Relaxed structures from a DFT study of P on Si's site at the Si core of the basal 90° Shockley partial in SiC (P63mc)

They can include metastable forms and reference structures, such as a clean host or a free molecule. Learned potentials proposed many of the starting structures, and made any amorphous part.

The defect in the dipole's cell (C448PSi447, charge -1), relaxed in r2SCAN:
896
Lattice="19.5527 -20.1928 -1.5565 17.7566 20.1928 1.5522 0 0 12.3107" pbc="T T T"
Si 8.975 -2.387 -0.185
C 8.89 -5.505 -0.063
C 17.581 -17.965 -0.009
Si 19.37 -17.341 -0.003
C 19.455 -15.448 -0.008
Si 15.938 -14.798 -0.006
Si 21.242 -14.825 -0.01
C 15.97 -12.906 -0.009
C 21.284 -12.921 -0.011
Si 14.205 -12.28 -0.01
Si 19.511 -12.289 -0.01
Si 24.853 -12.309 -0.019
C 14.204 -10.404 -0.012
C 19.521 -10.396 -0.011
C 24.866 -10.397 -0.014
Si 12.429 -9.793 -0.014
Si 17.742 -9.768 -0.011
Si 23.084 -9.754 -0.012
Si 28.433 -9.759 -0.016
C 12.412 -7.918 -0.019
C 17.721 -7.874 -0.011
C 23.078 -7.843 -0.011
C 28.443 -7.83 -0.01
Si 8.884 -7.355 -0.035
Si 14.171 -7.285 -0.013
Si 19.49 -7.241 -0.01
Si 24.86 -7.195 -0.01
Si 30.236 -7.204 -0.016
C 14.13 -5.407 -0.009
C 19.437 -5.351 -0.009
C 24.832 -5.282 -0.007
C 30.264 -5.289 -0.018
Si 10.645 -4.888 -0.019
Si 5.409 -4.812 -0.021
Si 15.875 -4.749 -0.008
Si 21.203 -4.705 -0.011
Si 32.084 -4.687 -0.01
Si 26.623 -4.61 0.024
C 10.653 -3.057 -0.009
C 5.491 -2.926 -0.018
C 15.774 -2.858 -0.001
C 21.087 -2.81 -0.015
C 32.17 -2.782 -0.012
Si 13.989 -2.255 0.002
Si 3.79 -2.237 0.012
Si 19.267 -2.198 -0.008
Si 24.647 -2.112 0.006
Si 30.386 -2.1 -0.025
C 13.785 -0.367 0.026
C 19.056 -0.312 -0.006
C 36.018 -0.305 0.002
C 26.57 -2.673 0.079
C 4.055 -0.345 0.074
Si 5.932 0.244 0.125
Si 11.991 0.228 0.07
Si 27.185 0.544 0.348
Si 9.405 0.204 1.202
C 8.072 -3.028 1.363
Si 25.091 0.535 1.393
C 8.967 2.095 1.414
C 20.233 -17.98 1.537
C 22.12 -15.465 1.531
C 16.806 -15.432 1.53
Si 23.919 -14.851 1.524
Si 18.582 -14.812 1.53
C 13.325 -12.884 1.53
C 18.624 -12.913 1.529
C 23.954 -12.938 1.522
Si 16.856 -12.284 1.529
Si 22.178 -12.295 1.526
C 11.549 -10.412 1.526
C 16.86 -10.399 1.527
C 22.191 -10.393 1.527
C 27.54 -10.408 1.522
Si 9.773 -9.809 1.523
Si 15.084 -9.779 1.527
Si 20.408 -9.762 1.528
Si 25.76 -9.753 1.524
C 9.765 -7.943 1.511
C 15.063 -7.895 1.525
C 20.392 -7.861 1.528
C 25.763 -7.83 1.528
Si 11.53 -7.327 1.525
Si 16.824 -7.258 1.528
Si 22.168 -7.224 1.528
Si 27.55 -7.184 1.532
C 6.257 -5.456 1.516
C 11.509 -5.465 1.529
C 16.773 -5.372 1.53
C 22.12 -5.329 1.528
C 27.558 -5.264 1.542
Si 8.03 -4.878 1.457
Si 13.242 -4.788 1.529
Si 18.527 -4.726 1.53
Si 23.895 -4.673 1.53
Si 29.387 -4.651 1.533
C 2.89 -2.871 1.543
C 13.168 -2.897 1.541
C 18.413 -2.833 1.532
C 23.778 -2.78 1.53
C 29.458 -2.754 1.534
Si 6.373 -2.358 1.527
Si 11.396 -2.312 1.526
Si 16.611 -2.217 1.54
Si 21.942 -2.174 1.528
Si 33.123 -2.171 1.534
C 21.697 -0.292 1.524
C 33.382 -0.284 1.518
Si 19.897 0.329 1.536
Si 35.17 0.337 1.533
Si 29.939 0.402 1.527
C 14.381 2.177 1.549
C 19.723 2.221 1.539
C 24.907 2.386 1.544
Si 5.18 2.797 1.545
Si 10.752 2.757 1.515
Si 16.153 2.821 1.544
Si 21.468 2.865 1.536
Si 31.855 2.892 1.542
C 5.249 4.698 1.537
C 10.688 4.66 1.53
C 16.067 4.712 1.541
C 21.394 4.75 1.542
C 31.921 4.778 1.547
Si 7.055 5.308 1.51
Si 12.469 5.316 1.539
Si 17.838 5.355 1.541
Si 23.147 5.404 1.548
Si 28.424 5.45 1.545
C 7.078 7.23 1.527
C 12.443 7.227 1.54
C 17.797 7.251 1.542
C 23.117 7.284 1.546
C 28.426 7.318 1.542
Si 10.654 7.855 1.538
Si 16.013 7.87 1.542
Si 21.341 7.887 1.543
Si 26.651 7.913 1.547
C 10.658 9.773 1.541
C 16.007 9.765 1.543
C 21.328 9.766 1.542
C 26.644 9.776 1.538
Si 14.229 10.403 1.543
Si 19.558 10.396 1.543
Si 24.868 10.382 1.539
C 14.252 12.309 1.546
C 19.572 12.287 1.545
C 24.866 12.25 1.535
Si 16.041 12.93 1.547
Si 21.347 12.899 1.542
C 16.097 14.823 1.55
C 21.39 14.781 1.544
Si 27.663 -2.084 1.599
C 11.155 -0.422 1.592
C 1.346 -0.316 1.556
C 16.392 -0.331 1.556
Si 3.152 0.304 1.572
Si 14.571 0.284 1.581
C 3.354 2.194 1.554
C 30.081 2.288 1.559
Si 26.659 2.992 1.599
C 26.662 4.848 1.571
Si 17.892 15.45 1.551
C 18.007 17.345 1.558
Si 16.258 17.996 1.556
C 28.164 -0.236 1.723
C 6.746 -0.523 1.76
C 8.278 -0.527 2.473
Si 8.809 -2.358 2.906
Si 8.883 -7.341 3.045
C 8.879 -5.48 3.02
Si 10.618 -4.833 3.049
Si 24.686 -2.116 3.039
C 24.413 -0.235 2.993
C 30.823 -0.249 3.02
Si 22.558 0.361 3.043
Si 7.941 2.719 2.973
C 7.954 4.642 3.027
C 17.574 -17.964 3.07
Si 19.363 -17.341 3.071
C 19.452 -15.448 3.07
Si 15.947 -14.786 3.07
Si 21.239 -14.823 3.069
C 15.977 -12.899 3.07
C 21.283 -12.92 3.066
Si 14.208 -12.281 3.071
Si 19.51 -12.289 3.068
Si 24.854 -12.311 3.059
C 14.206 -10.406 3.067
C 19.52 -10.396 3.067
C 24.867 -10.398 3.063
Si 12.432 -9.798 3.065
Si 17.741 -9.768 3.067
Si 23.084 -9.756 3.066
Si 28.433 -9.759 3.063
C 12.418 -7.928 3.059
C 17.72 -7.874 3.067
C 23.077 -7.844 3.066
C 28.443 -7.831 3.071
Si 14.173 -7.286 3.063
Si 19.489 -7.242 3.067
Si 24.86 -7.197 3.067
Si 30.235 -7.204 3.075
C 14.133 -5.408 3.064
C 19.435 -5.352 3.069
C 24.833 -5.288 3.066
C 30.264 -5.288 3.084
Si 5.409 -4.818 3.065
Si 15.875 -4.748 3.069
Si 21.201 -4.707 3.067
Si 32.089 -4.696 3.075
Si 26.624 -4.617 3.072
C 5.497 -2.941 3.074
C 10.576 -2.937 3.056
C 15.771 -2.854 3.076
C 21.081 -2.815 3.066
C 32.184 -2.802 3.081
C 26.574 -2.686 3.071
Si 3.785 -2.247 3.083
Si 13.98 -2.249 3.084
Si 19.265 -2.199 3.071
Si 30.414 -2.109 3.073
C 13.7 -0.366 3.139
C 3.973 -0.35 3.114
C 19.047 -0.315 3.069
C 36.007 -0.301 3.087
Si 5.765 0.241 3.148
Si 0.506 0.323 3.101
Si 17.248 0.311 3.083
Si 32.567 0.362 3.059
C 6.068 2.132 3.069
C 11.662 2.12 3.086
C 17.069 2.204 3.08
C 22.352 2.248 3.077
C 32.709 2.256 3.078
C 27.521 2.375 3.143
Si 2.486 2.829 3.095
Si 13.453 2.782 3.089
Si 18.824 2.843 3.076
Si 24.071 2.93 3.095
Si 34.485 2.871 3.081
Si 29.273 2.992 3.092
C 13.377 4.681 3.08
C 18.739 4.731 3.078
C 24.028 4.802 3.097
C 29.298 4.848 3.082
Si 9.758 5.279 3.065
Si 15.157 5.335 3.081
Si 20.5 5.374 3.08
Si 25.782 5.442 3.105
Si 31.07 5.432 3.085
C 9.758 7.208 3.075
C 15.122 7.239 3.081
C 20.462 7.263 3.081
C 25.769 7.311 3.09
Si 7.977 7.864 3.07
Si 13.333 7.861 3.081
Si 18.683 7.878 3.08
Si 23.994 7.903 3.084
Si 29.31 7.915 3.082
C 13.332 9.767 3.083
C 18.671 9.765 3.081
C 23.983 9.77 3.079
Si 11.553 10.42 3.081
Si 16.898 10.4 3.082
Si 22.211 10.39 3.08
C 11.57 12.343 3.085
C 16.919 12.297 3.085
C 22.217 12.271 3.08
Si 18.7 12.919 3.085
Si 23.991 12.868 3.073
Si 13.367 12.952 3.084
C 18.754 14.808 3.088
C 13.414 14.851 3.087
Si 20.539 15.428 3.086
Si 15.224 15.468 3.089
C 15.333 17.364 3.093
Si 18.912 17.981 3.097
Si 11.821 0.219 3.187
Si 27.881 0.564 3.435
Si 8.339 0.214 4.295
C 8.058 -3.007 4.496
Si 29.964 0.539 4.481
C 8.796 2.081 4.503
C 20.228 -17.977 4.611
Si 22.035 -17.358 4.614
C 22.118 -15.464 4.606
C 16.803 -15.436 4.61
Si 23.917 -14.85 4.598
Si 18.582 -14.811 4.61
C 13.323 -12.893 4.609
C 18.623 -12.913 4.608
C 23.953 -12.938 4.598
Si 16.856 -12.283 4.609
Si 22.177 -12.296 4.604
C 11.55 -10.413 4.604
C 16.86 -10.398 4.607
C 22.191 -10.394 4.604
C 27.539 -10.409 4.599
Si 9.774 -9.811 4.598
Si 15.084 -9.777 4.606
Si 20.409 -9.761 4.606
Si 25.76 -9.752 4.602
C 9.766 -7.946 4.584
C 15.062 -7.892 4.604
C 20.393 -7.86 4.606
C 25.762 -7.829 4.606
Si 11.529 -7.325 4.589
Si 16.824 -7.258 4.606
Si 22.17 -7.222 4.606
Si 27.546 -7.177 4.61
C 6.258 -5.462 4.598
C 11.508 -5.459 4.582
C 16.772 -5.372 4.608
C 22.126 -5.325 4.606
C 27.537 -5.247 4.621
Si 8.021 -4.869 4.556
Si 13.249 -4.8 4.603
Si 18.527 -4.726 4.608
Si 23.905 -4.667 4.603
Si 29.34 -4.603 4.609
C 2.892 -2.865 4.623
C 13.182 -2.919 4.612
C 18.412 -2.834 4.61
C 23.81 -2.765 4.594
C 29.338 -2.63 4.608
Si 11.416 -2.365 4.626
Si 6.377 -2.298 4.61
Si 16.612 -2.218 4.615
Si 21.952 -2.171 4.599
Si 33.126 -2.171 4.614
C 1.361 -0.317 4.649
C 16.406 -0.331 4.622
C 21.694 -0.292 4.574
C 33.357 -0.281 4.619
Si 14.596 0.286 4.639
Si 19.893 0.328 4.598
Si 35.156 0.34 4.626
Si 25.119 0.389 4.594
C 3.367 2.189 4.638
C 14.397 2.18 4.622
C 19.717 2.22 4.613
C 24.953 2.286 4.627
C 30.138 2.388 4.619
Si 10.682 2.684 4.599
Si 5.2 2.783 4.631
Si 16.161 2.824 4.619
Si 21.46 2.866 4.613
Si 31.888 2.935 4.623
C 10.655 4.62 4.61
C 5.256 4.688 4.617
C 16.071 4.714 4.618
C 21.391 4.752 4.618
C 26.661 4.834 4.645
C 31.939 4.807 4.622
Si 7.062 5.294 4.588
Si 12.451 5.296 4.616
Si 17.84 5.356 4.618
Si 23.14 5.417 4.623
Si 28.424 5.446 4.632
C 7.08 7.223 4.605
C 12.435 7.216 4.617
C 17.799 7.252 4.619
C 23.113 7.292 4.622
C 28.425 7.315 4.623
Si 10.652 7.855 4.614
Si 16.014 7.871 4.619
Si 21.339 7.89 4.62
Si 26.651 7.913 4.625
C 10.658 9.773 4.618
C 16.007 9.765 4.621
C 21.327 9.768 4.619
C 26.643 9.775 4.615
Si 14.23 10.405 4.621
Si 19.557 10.397 4.621
Si 24.869 10.384 4.616
C 14.252 12.312 4.623
C 19.571 12.287 4.623
C 24.867 12.255 4.612
Si 16.041 12.931 4.624
Si 21.346 12.898 4.62
C 16.096 14.825 4.628
C 21.389 14.779 4.622
Si 17.892 15.452 4.628
C 18.006 17.349 4.636
Si 16.255 17.998 4.635
Si 27.38 -2.063 4.668
C 6.595 -0.402 4.69
Si 3.179 0.299 4.671
Si 26.666 2.972 4.67
C 11.025 -0.535 4.836
C 26.893 -0.232 4.791
C 9.483 -0.555 5.513
Si 8.975 -2.387 5.971
C 17.574 -17.966 6.147
C 19.453 -15.449 6.148
Si 21.241 -14.825 6.146
C 15.971 -12.905 6.146
C 21.284 -12.921 6.144
Si 14.205 -12.281 6.147
Si 19.511 -12.29 6.146
Si 24.852 -12.309 6.136
C 14.204 -10.404 6.144
C 19.521 -10.396 6.145
C 24.866 -10.398 6.141
Si 12.429 -9.793 6.142
Si 17.742 -9.768 6.146
Si 23.083 -9.755 6.143
Si 28.433 -9.759 6.139
C 12.412 -7.918 6.136
C 17.721 -7.874 6.145
C 23.076 -7.845 6.144
C 28.442 -7.831 6.145
Si 8.884 -7.355 6.12
Si 14.171 -7.285 6.143
Si 19.49 -7.241 6.145
Si 24.858 -7.197 6.145
Si 30.234 -7.203 6.139
C 8.89 -5.505 6.092
C 14.13 -5.407 6.146
C 19.437 -5.351 6.146
C 24.829 -5.287 6.149
C 30.26 -5.287 6.136
Si 10.645 -4.888 6.136
Si 5.409 -4.812 6.135
Si 15.875 -4.749 6.148
Si 21.202 -4.705 6.144
Si 32.081 -4.687 6.145
C 10.653 -3.057 6.146
C 5.491 -2.926 6.138
C 21.087 -2.81 6.141
C 32.161 -2.783 6.143
Si 19.267 -2.197 6.147
Si 30.371 -2.1 6.135
C 19.055 -0.312 6.149
C 24.233 -0.261 6.097
C 30.634 -0.212 6.108
Si 22.491 0.352 6.124
Si 32.488 0.374 6.139
C 11.689 2.121 6.142
C 22.339 2.247 6.146
Si 7.952 2.722 6.091
Si 24.06 2.935 6.147
C 7.958 4.645 6.126
Si 9.758 5.283 6.145
Si 7.977 7.864 6.147
Si 19.365 -17.342 6.153
Si 15.937 -14.796 6.15
Si 26.618 -4.62 6.179
C 15.774 -2.857 6.154
C 26.561 -2.693 6.235
Si 13.989 -2.255 6.157
Si 3.79 -2.237 6.168
Si 24.644 -2.115 6.162
C 13.785 -0.367 6.181
C 4.056 -0.345 6.23
C 36.004 -0.304 6.16
Si 11.991 0.228 6.226
Si 0.494 0.324 6.173
Si 17.242 0.311 6.164
C 6.1 2.141 6.185
C 17.067 2.204 6.16
C 32.698 2.254 6.159
C 27.511 2.357 6.225
Si 13.465 2.794 6.152
Si 18.824 2.841 6.156
Si 34.477 2.863 6.162
Si 29.27 2.952 6.172
C 13.382 4.688 6.155
C 18.739 4.729 6.157
C 24.026 4.805 6.154
C 29.29 4.822 6.168
Si 15.16 5.338 6.155
Si 20.5 5.372 6.158
Si 25.784 5.446 6.175
Si 31.061 5.417 6.163
C 9.759 7.211 6.152
C 15.123 7.24 6.157
C 20.462 7.262 6.159
C 25.767 7.313 6.164
Si 13.334 7.86 6.155
Si 18.683 7.878 6.159
Si 23.993 7.904 6.161
Si 29.311 7.914 6.162
C 13.333 9.765 6.158
C 18.672 9.765 6.16
C 23.983 9.771 6.156
Si 11.555 10.416 6.158
Si 16.898 10.399 6.16
Si 22.211 10.39 6.158
C 11.574 12.333 6.163
C 16.919 12.298 6.163
C 22.217 12.27 6.158
Si 13.369 12.95 6.164
Si 18.7 12.919 6.162
Si 23.991 12.865 6.153
C 13.418 14.848 6.169
C 18.754 14.809 6.166
Si 20.539 15.431 6.164
Si 15.225 15.468 6.168
C 15.335 17.365 6.173
Si 18.913 17.981 6.178
Si 5.932 0.244 6.28
Si 27.166 0.537 6.524
Si 9.405 0.204 7.357
C 8.072 -3.028 7.518
Si 8.03 -4.878 7.612
Si 25.079 0.535 7.553
C 8.968 2.095 7.569
C 20.232 -17.98 7.691
C 22.119 -15.466 7.687
C 16.804 -15.433 7.687
Si 23.918 -14.851 7.679
Si 18.581 -14.813 7.686
C 13.325 -12.889 7.686
C 18.623 -12.914 7.685
C 23.954 -12.938 7.678
Si 16.855 -12.286 7.685
Si 22.178 -12.295 7.682
C 11.549 -10.411 7.682
C 16.859 -10.4 7.684
C 22.191 -10.394 7.682
C 27.54 -10.408 7.677
Si 9.773 -9.81 7.678
Si 15.084 -9.78 7.683
Si 20.408 -9.762 7.684
Si 25.76 -9.753 7.68
C 9.765 -7.944 7.666
C 15.063 -7.895 7.681
C 20.392 -7.862 7.684
C 25.763 -7.831 7.683
Si 11.53 -7.327 7.681
Si 16.824 -7.258 7.684
Si 22.168 -7.225 7.683
Si 27.549 -7.185 7.688
C 6.257 -5.457 7.671
C 11.509 -5.465 7.684
C 16.773 -5.372 7.686
C 22.119 -5.33 7.684
C 27.557 -5.266 7.699
Si 13.242 -4.788 7.684
Si 18.527 -4.726 7.685
Si 23.894 -4.674 7.686
Si 29.384 -4.651 7.689
C 2.889 -2.87 7.698
C 13.168 -2.897 7.696
C 18.413 -2.833 7.687
C 23.776 -2.781 7.687
C 29.45 -2.752 7.695
Si 6.373 -2.358 7.682
Si 11.396 -2.312 7.681
Si 16.611 -2.217 7.695
Si 21.941 -2.173 7.685
Si 33.112 -2.174 7.688
C 11.156 -0.422 7.747
C 1.345 -0.316 7.71
C 16.392 -0.331 7.712
C 21.692 -0.291 7.681
C 33.341 -0.285 7.677
Si 3.151 0.304 7.727
Si 14.571 0.284 7.737
Si 19.894 0.329 7.692
Si 35.15 0.337 7.69
Si 29.907 0.425 7.716
C 3.353 2.194 7.709
C 14.381 2.177 7.704
C 19.722 2.221 7.694
C 30.085 2.3 7.702
C 24.897 2.386 7.696
Si 5.18 2.797 7.7
Si 10.752 2.757 7.671
Si 16.153 2.821 7.699
Si 21.467 2.866 7.691
Si 31.853 2.897 7.693
C 5.248 4.698 7.692
C 10.688 4.66 7.686
C 16.067 4.712 7.696
C 21.395 4.751 7.697
C 31.922 4.781 7.703
C 26.661 4.855 7.72
Si 7.055 5.308 7.665
Si 12.469 5.316 7.694
Si 17.838 5.355 7.696
Si 23.147 5.404 7.702
Si 28.425 5.449 7.705
C 7.078 7.23 7.682
C 12.443 7.227 7.696
C 17.797 7.251 7.697
C 23.117 7.284 7.7
C 28.427 7.318 7.702
Si 10.654 7.855 7.693
Si 16.013 7.87 7.697
Si 21.342 7.887 7.698
Si 26.652 7.912 7.703
C 10.658 9.773 7.697
C 16.007 9.765 7.699
C 21.328 9.766 7.697
C 26.644 9.775 7.693
Si 14.229 10.403 7.699
Si 19.558 10.396 7.698
Si 24.868 10.382 7.695
C 14.252 12.308 7.702
C 19.572 12.287 7.7
C 24.866 12.25 7.69
Si 16.04 12.93 7.702
Si 21.347 12.899 7.698
C 16.096 14.824 7.706
C 21.39 14.781 7.699
Si 17.891 15.45 7.706
C 18.004 17.346 7.714
Si 16.254 17.996 7.712
Si 27.647 -2.088 7.753
Si 26.644 3.004 7.75
C 6.746 -0.523 7.916
C 28.15 -0.244 7.888
C 8.278 -0.527 8.628
Si 8.809 -2.358 9.061
C 24.406 -0.235 9.15
Si 7.941 2.719 9.128
C 17.576 -17.965 9.225
Si 19.364 -17.342 9.226
C 19.452 -15.448 9.226
Si 15.941 -14.794 9.225
Si 21.239 -14.823 9.225
C 15.973 -12.905 9.225
C 21.283 -12.92 9.221
Si 14.206 -12.284 9.226
Si 19.51 -12.289 9.223
Si 24.854 -12.311 9.214
C 14.206 -10.408 9.223
C 19.52 -10.396 9.223
C 24.867 -10.398 9.219
Si 12.432 -9.798 9.22
Si 17.741 -9.769 9.223
Si 23.084 -9.755 9.221
Si 28.433 -9.759 9.219
C 12.418 -7.928 9.215
C 17.72 -7.875 9.223
C 23.077 -7.844 9.222
C 28.443 -7.83 9.227
Si 8.883 -7.342 9.2
Si 14.173 -7.286 9.218
Si 19.489 -7.242 9.223
Si 24.86 -7.197 9.222
Si 30.235 -7.204 9.23
C 8.879 -5.48 9.175
C 14.133 -5.408 9.219
C 19.435 -5.352 9.224
C 24.833 -5.287 9.222
C 30.263 -5.289 9.239
Si 5.409 -4.818 9.221
Si 10.618 -4.833 9.204
Si 15.875 -4.747 9.225
Si 21.2 -4.707 9.223
Si 32.087 -4.697 9.23
Si 26.623 -4.615 9.228
C 5.497 -2.941 9.229
C 10.576 -2.938 9.211
C 15.771 -2.854 9.232
C 21.081 -2.815 9.223
C 32.177 -2.799 9.236
C 26.571 -2.683 9.231
Si 3.785 -2.247 9.238
Si 13.98 -2.249 9.24
Si 19.265 -2.199 9.227
Si 24.684 -2.115 9.194
Si 30.402 -2.116 9.244
C 19.046 -0.315 9.225
C 36.001 -0.301 9.236
C 30.788 -0.224 9.246
Si 17.248 0.311 9.239
Si 22.555 0.362 9.199
Si 32.556 0.371 9.23
C 6.068 2.132 9.224
C 11.662 2.12 9.241
C 17.069 2.204 9.235
C 22.35 2.248 9.232
C 32.704 2.258 9.235
Si 2.485 2.829 9.25
Si 13.453 2.782 9.244
Si 18.824 2.843 9.231
Si 24.07 2.933 9.249
Si 34.485 2.872 9.239
Si 29.258 2.957 9.234
C 7.954 4.642 9.182
C 13.377 4.681 9.235
C 18.74 4.731 9.234
C 29.299 4.828 9.245
Si 9.758 5.279 9.22
Si 15.157 5.335 9.236
Si 20.501 5.374 9.235
Si 31.066 5.426 9.24
C 9.758 7.208 9.23
C 15.122 7.239 9.236
C 20.462 7.263 9.236
C 25.768 7.311 9.245
Si 7.977 7.864 9.225
Si 13.333 7.861 9.236
Si 18.683 7.878 9.236
Si 23.995 7.903 9.239
Si 29.311 7.915 9.239
C 13.332 9.767 9.238
C 18.672 9.765 9.237
C 23.983 9.77 9.234
Si 11.553 10.42 9.236
Si 16.898 10.4 9.238
Si 22.211 10.39 9.236
C 11.569 12.343 9.24
C 16.919 12.297 9.24
C 22.217 12.271 9.235
Si 18.7 12.919 9.24
Si 23.991 12.868 9.229
Si 13.366 12.952 9.24
C 18.754 14.808 9.243
C 13.412 14.851 9.241
Si 20.539 15.428 9.241
Si 15.221 15.468 9.244
C 15.326 17.366 9.248
C 13.7 -0.366 9.294
C 3.974 -0.35 9.268
Si 5.765 0.241 9.303
Si 11.821 0.219 9.342
Si 0.503 0.323 9.253
C 27.489 2.403 9.292
C 24.028 4.804 9.251
Si 25.783 5.441 9.258
Si 18.911 17.981 9.253
Si 27.875 0.611 9.544
Si 8.339 0.214 10.45
P 29.891 0.519 10.638
C 9.766 -7.946 10.739
Si 11.529 -7.325 10.744
C 11.508 -5.459 10.737
Si 8.021 -4.869 10.711
C 8.058 -3.007 10.652
C 21.695 -0.292 10.731
Si 25.127 0.397 10.741
C 8.796 2.081 10.659
Si 7.062 5.294 10.744
C 20.231 -17.977 10.766
Si 22.037 -17.358 10.77
C 22.119 -15.463 10.761
C 16.803 -15.436 10.765
Si 23.918 -14.85 10.754
Si 18.582 -14.811 10.765
C 13.322 -12.897 10.765
C 18.623 -12.913 10.763
C 23.954 -12.938 10.753
Si 16.855 -12.286 10.764
Si 22.178 -12.295 10.759
C 11.55 -10.413 10.759
C 16.859 -10.399 10.762
C 22.191 -10.394 10.76
C 27.539 -10.409 10.754
Si 9.774 -9.811 10.753
Si 15.084 -9.778 10.76
Si 20.409 -9.761 10.761
Si 25.761 -9.752 10.758
C 15.062 -7.892 10.759
C 20.394 -7.86 10.761
C 25.762 -7.828 10.761
Si 16.824 -7.258 10.761
Si 22.171 -7.221 10.761
Si 27.546 -7.176 10.766
C 6.258 -5.463 10.753
C 16.772 -5.372 10.763
C 22.126 -5.324 10.761
C 27.538 -5.243 10.777
Si 13.248 -4.8 10.758
Si 18.527 -4.726 10.763
Si 23.905 -4.666 10.759
Si 29.343 -4.606 10.768
C 2.892 -2.866 10.778
C 13.182 -2.919 10.768
C 18.412 -2.834 10.766
C 23.81 -2.765 10.75
C 29.34 -2.633 10.769
Si 11.415 -2.365 10.781
Si 6.377 -2.299 10.765
Si 16.612 -2.218 10.771
Si 21.952 -2.171 10.754
Si 33.129 -2.169 10.768
Si 27.392 -2.045 10.817
C 6.594 -0.403 10.845
C 1.361 -0.317 10.8
C 16.405 -0.331 10.777
C 33.369 -0.28 10.771
Si 3.179 0.299 10.824
Si 14.596 0.286 10.795
Si 19.894 0.328 10.754
Si 35.164 0.34 10.782
C 3.368 2.189 10.792
C 14.397 2.18 10.778
C 19.718 2.22 10.769
C 24.945 2.29 10.783
C 30.125 2.32 10.774
Si 10.682 2.684 10.754
Si 5.2 2.783 10.786
Si 16.161 2.824 10.775
Si 21.462 2.865 10.769
Si 31.886 2.918 10.782
Si 26.652 2.988 10.82
C 10.655 4.62 10.765
C 5.256 4.688 10.772
C 16.071 4.714 10.774
C 21.392 4.752 10.773
C 26.659 4.844 10.804
C 31.926 4.79 10.779
Si 12.451 5.296 10.771
Si 17.84 5.356 10.773
Si 23.141 5.417 10.779
Si 28.425 5.441 10.786
C 7.08 7.223 10.76
C 12.435 7.216 10.773
C 17.799 7.252 10.775
C 23.114 7.292 10.778
C 28.426 7.313 10.779
Si 10.652 7.855 10.77
Si 16.014 7.87 10.775
Si 21.339 7.89 10.776
Si 26.652 7.911 10.781
C 10.658 9.773 10.774
C 16.007 9.765 10.776
C 21.327 9.768 10.775
C 26.644 9.773 10.771
Si 14.23 10.405 10.776
Si 19.557 10.397 10.776
Si 24.869 10.383 10.772
C 14.252 12.312 10.778
C 19.571 12.287 10.778
C 24.867 12.255 10.767
Si 16.04 12.932 10.779
Si 21.346 12.898 10.775
C 16.096 14.825 10.782
C 21.389 14.779 10.777
Si 17.892 15.452 10.783
C 18.004 17.35 10.79
Si 16.252 17.997 10.789
C 26.92 -0.205 10.919
C 11.025 -0.535 10.991
C 9.483 -0.555 11.668
C 24.244 -0.26 12.248
C 30.686 -0.198 12.233
Si 7.951 2.722 12.246
Si 0.501 0.324 12.327
Si 17.242 0.311 12.319
Si 22.498 0.352 12.278
Si 32.526 0.376 12.299
C 6.099 2.14 12.34
C 11.688 2.121 12.297
C 17.067 2.204 12.316
C 22.342 2.247 12.304
C 32.703 2.254 12.315
Si 13.465 2.794 12.308
Si 18.825 2.841 12.311
Si 24.062 2.935 12.305
Si 29.264 2.939 12.34
Si 34.481 2.863 12.316
C 7.958 4.645 12.282
C 13.381 4.688 12.31
C 18.74 4.729 12.313
C 24.026 4.805 12.312
C 29.291 4.81 12.319
Si 9.758 5.283 12.3
Si 15.16 5.338 12.311
Si 20.501 5.372 12.313
Si 25.784 5.446 12.335
Si 31.06 5.412 12.318
C 9.759 7.211 12.307
C 15.123 7.24 12.313
C 20.462 7.262 12.314
C 25.767 7.313 12.323
Si 7.977 7.864 12.302
Si 13.334 7.86 12.311
Si 18.683 7.878 12.314
Si 23.993 7.903 12.317
Si 29.31 7.914 12.315
C 13.334 9.765 12.313
C 18.672 9.765 12.315
C 23.983 9.771 12.312
Si 11.555 10.415 12.314
Si 16.898 10.399 12.315
Si 22.211 10.39 12.313
C 11.575 12.332 12.318
C 16.919 12.298 12.317
C 22.217 12.27 12.313
Si 18.7 12.919 12.317
Si 23.991 12.865 12.308
Si 13.369 12.95 12.319
C 13.418 14.849 12.323
C 18.754 14.809 12.32
Si 20.539 15.431 12.319
Si 15.225 15.468 12.323
C 15.335 17.365 12.328
Si 18.914 17.981 12.333
C 27.507 2.365 12.373
